Relaxed structures: Sb(0001) on SrF2(111) (fluorite structure)

The metal film is strained to fit the substrate, and the learned potential PET-MAD placed it. DFT then relaxed the substrate's upper half and the film's two nearest planes, with the rest of the film rigid.

The strained film alone (48 Sb atoms), relaxed in r2SCAN+rVV10:
48
Lattice="8.1506 7.0586 0 -6.1129 10.5879 0 0 0 31.6987" pbc="T T F"
Sb 1.639 1.853 16.943
Sb -1.646 4.928 16.918
Sb 2.177 6.236 16.932
Sb 6.002 7.521 16.937
Sb -1.128 9.332 16.922
Sb 2.675 10.629 16.879
Sb -0.635 13.759 16.892
Sb 3.235 15.069 16.914
Sb -2.571 7.375 18.449
Sb 1.24 8.699 18.435
Sb 5.04 10.023 18.408
Sb -2.074 11.8 18.421
Sb 1.746 13.105 18.386
Sb 0.709 4.301 18.453
Sb 4.539 5.585 18.454
Sb -5.89 10.451 18.456
Sb -0.599 2.02 20.865
Sb 3.222 3.343 20.865
Sb -0.09 6.431 20.865
Sb 3.731 7.755 20.865
Sb -3.401 9.519 20.865
Sb 0.42 10.843 20.865
Sb 4.24 12.166 20.865
Sb 0.929 15.255 20.865
Sb -1.533 4.52 22.375
Sb 2.288 5.843 22.375
Sb 6.108 7.167 22.375
Sb -1.024 8.931 22.375
Sb 2.797 10.255 22.375
Sb -4.335 12.019 22.375
Sb -0.514 13.343 22.375
Sb 3.306 14.666 22.375
Sb 0.844 3.931 24.646
Sb 4.665 5.255 24.646
Sb -2.467 7.02 24.646
Sb 1.354 8.343 24.646
Sb 5.174 9.667 24.646
Sb -5.778 10.108 24.646
Sb -1.957 11.431 24.646
Sb 1.863 12.755 24.646
Sb -0.599 2.02 26.156
Sb 3.222 3.343 26.156
Sb -0.09 6.431 26.156
Sb 3.731 7.755 26.156
Sb -3.401 9.519 26.156
Sb 0.42 10.843 26.156
Sb 4.24 12.166 26.156
Sb 0.929 15.255 26.156

The substrate's slab alone (54 F and 27 Sr atoms), relaxed in r2SCAN+rVV10:
81
Lattice="8.1506 7.0586 0 -6.1129 10.5879 0 0 0 31.6987" pbc="T T F"
F 0.007 2.352 5.5
F -2.031 5.881 5.5
F 2.044 5.881 5.5
F 6.12 5.881 5.5
F -4.069 9.411 5.5
F 0.007 9.411 5.5
F 4.082 9.411 5.5
F -2.031 12.94 5.5
F 2.044 12.94 5.5
Sr 0.004 4.706 6.324
Sr 4.08 4.706 6.324
Sr -2.033 8.235 6.324
Sr 2.042 8.235 6.324
Sr 6.117 8.235 6.324
Sr -4.071 11.764 6.324
Sr 0.004 11.764 6.324
Sr 4.08 11.764 6.324
Sr 2.042 15.294 6.324
F -2.032 3.53 7.173
F 2.043 3.53 7.173
F -4.07 7.059 7.173
F 0.005 7.059 7.173
F 4.081 7.059 7.173
F -6.107 10.589 7.173
F -2.032 10.589 7.173
F 2.043 10.589 7.173
F 0.005 14.118 7.173
F 0.002 4.705 8.812
F 4.077 4.705 8.812
F -2.036 8.234 8.812
F 2.039 8.234 8.812
F 6.115 8.234 8.812
F -4.074 11.764 8.812
F 0.002 11.764 8.812
F 4.077 11.764 8.812
F 2.039 15.293 8.812
Sr 0 0 9.662
Sr -2.038 3.529 9.662
Sr 2.038 3.529 9.662
Sr -4.075 7.059 9.662
Sr 0 7.059 9.662
Sr 4.075 7.059 9.662
Sr -2.038 10.588 9.662
Sr 2.038 10.588 9.662
Sr 0 14.117 9.662
F 0.001 2.353 10.514
F -2.036 5.882 10.514
F 2.039 5.882 10.514
F 6.114 5.882 10.514
F -4.074 9.411 10.514
F 0.001 9.411 10.514
F 4.077 9.412 10.514
F -2.036 12.941 10.514
F 2.039 12.941 10.514
F -2.036 3.525 12.153
F 2.039 3.526 12.153
F -4.074 7.055 12.153
F 0.001 7.055 12.153
F 4.077 7.055 12.153
F -6.111 10.584 12.153
F -2.036 10.584 12.153
F 2.039 10.584 12.153
F 0.002 14.113 12.153
Sr -0.001 2.35 13.002
Sr -2.038 5.88 13.002
Sr 2.037 5.88 13.002
Sr 6.112 5.88 13.002
Sr -4.076 9.409 13.002
Sr -0.001 9.409 13.002
Sr 4.075 9.409 13.002
Sr -2.038 12.938 13.002
Sr 2.037 12.938 13.002
F 0 4.703 13.824
F 4.075 4.703 13.824
F -2.038 8.232 13.824
F 2.038 8.232 13.824
F 6.113 8.232 13.824
F -4.075 11.762 13.824
F 0 11.762 13.824
F 4.075 11.762 13.824
F 2.038 15.291 13.824

The strained film alone (48 Sb atoms), relaxed in r2SCAN+rVV10:
48
Lattice="8.1506 7.0586 0 -6.1129 10.5879 0 0 0 31.6987" pbc="T T F"
Sb 1.625 1.982 15.935
Sb -1.686 5.07 15.935
Sb 2.134 6.394 15.935
Sb 5.955 7.717 15.935
Sb -1.177 9.482 15.935
Sb 2.644 10.805 15.935
Sb -0.667 13.893 15.935
Sb 3.153 15.217 15.935
Sb 0.682 4.44 17.447
Sb 4.503 5.763 17.447
Sb -2.629 7.528 17.447
Sb 1.192 8.851 17.447
Sb 5.012 10.175 17.447
Sb -5.94 10.616 17.447
Sb -2.12 11.94 17.447
Sb 1.701 13.263 17.447
Sb -0.65 2.179 19.846
Sb 3.17 3.503 19.846
Sb -0.141 6.591 19.846
Sb 3.68 7.914 19.846
Sb -3.452 9.679 19.846
Sb 0.368 11.002 19.846
Sb 4.189 12.326 19.846
Sb 0.878 15.414 19.846
Sb 1.727 1.591 21.356
Sb -1.584 4.679 21.356
Sb 2.236 6.003 21.356
Sb 6.057 7.326 21.356
Sb -1.075 9.091 21.356
Sb 2.746 10.414 21.356
Sb -0.566 13.502 21.356
Sb 3.255 14.826 21.356
Sb 0.793 4.091 23.628
Sb 4.614 5.414 23.628
Sb -2.518 7.179 23.628
Sb 1.302 8.503 23.628
Sb 5.123 9.826 23.628
Sb -5.829 10.267 23.628
Sb -2.009 11.591 23.628
Sb 1.812 12.914 23.628
Sb -0.65 2.179 25.138
Sb 3.17 3.503 25.138
Sb -0.141 6.591 25.138
Sb 3.68 7.914 25.138
Sb -3.452 9.679 25.138
Sb 0.368 11.002 25.138
Sb 4.189 12.326 25.138
Sb 0.878 15.414 25.138
